Relaxed structures from a DFT study of gaseous Hf(vinyl)4; name: tetravinylhafnium

They can include metastable forms and fragments. An ion may have rearranged or come apart. Learned potentials proposed many of the starting structures.

The neutral form of Hf(vinyl)4 (8 C, 12 H and 1 Hf atoms, singlet), relaxed in ωB97X-D3(BJ):
21
pbc="F F F"
Hf 0 -0.001 0
C 0.475 2.016 -1.837
C -0.217 2.073 -0.687
H 1.014 1.095 -2.143
H 0.582 2.836 -2.562
H -0.727 3.01 -0.433
C -0.306 -2.566 -0.993
C -0.673 -1.4 -1.552
H 0.13 -2.607 0.026
H -0.396 -3.557 -1.461
H -1.102 -1.42 -2.561
C -2.432 0.045 1.321
C -1.234 -0.356 1.78
H -2.572 0.359 0.267
H -3.359 0.1 1.912
H -1.155 -0.659 2.831
C 2.264 0.506 1.509
C 2.122 -0.32 0.458
H 3.175 0.625 2.113
H 1.432 1.157 1.849
H 2.98 -0.936 0.163

The cation of Hf(vinyl)4 (8 C, 12 H and 1 Hf atoms, charge +1, doublet), relaxed in ωB97X-D3(BJ):
21
pbc="F F F"
Hf 0.102 0.06 0.333
C 0.645 1.461 -1.488
C -0.663 1.062 -1.807
H 1.496 0.787 -1.691
H 0.9 2.524 -1.46
H -1.436 1.836 -1.868
C -0.308 -1.408 -1.571
C -1.119 -0.292 -1.808
H 0.775 -1.379 -1.754
H -0.748 -2.407 -1.53
H -2.203 -0.44 -1.864
C -1.848 -0.512 1.741
C -1.222 0.662 1.903
H -1.493 -1.289 1
H -2.733 -0.895 2.263
H -1.571 1.389 2.641
C 2.276 0.185 1.462
C 1.819 -1.002 1.035
H 3.235 0.422 1.939
H 1.672 1.138 1.384
H 2.426 -1.904 1.141

The anion of Hf(vinyl)4 (8 C, 12 H and 1 Hf atoms, charge -1, doublet), relaxed in ωB97X-D3(BJ):
21
pbc="F F F"
Hf -0.011 0.014 0.021
C 0.778 2.766 -1.409
C -0.248 2.048 -0.887
H 1.821 2.426 -1.328
H 0.646 3.723 -1.942
H -1.245 2.503 -1.044
C -1.1 -2.74 -1.277
C -0.483 -1.553 -1.504
H -1.222 -3.522 -2.045
H -1.523 -2.993 -0.293
H -0.102 -1.436 -2.538
C -2.622 -0.842 1.652
C -1.412 -0.237 1.75
H -3.356 -0.88 2.474
H -2.946 -1.339 0.725
H -1.218 0.227 2.737
C 2.964 0.793 1.007
C 2.108 -0.214 0.702
H 3.968 0.633 1.435
H 2.7 1.848 0.838
H 2.504 -1.224 0.927
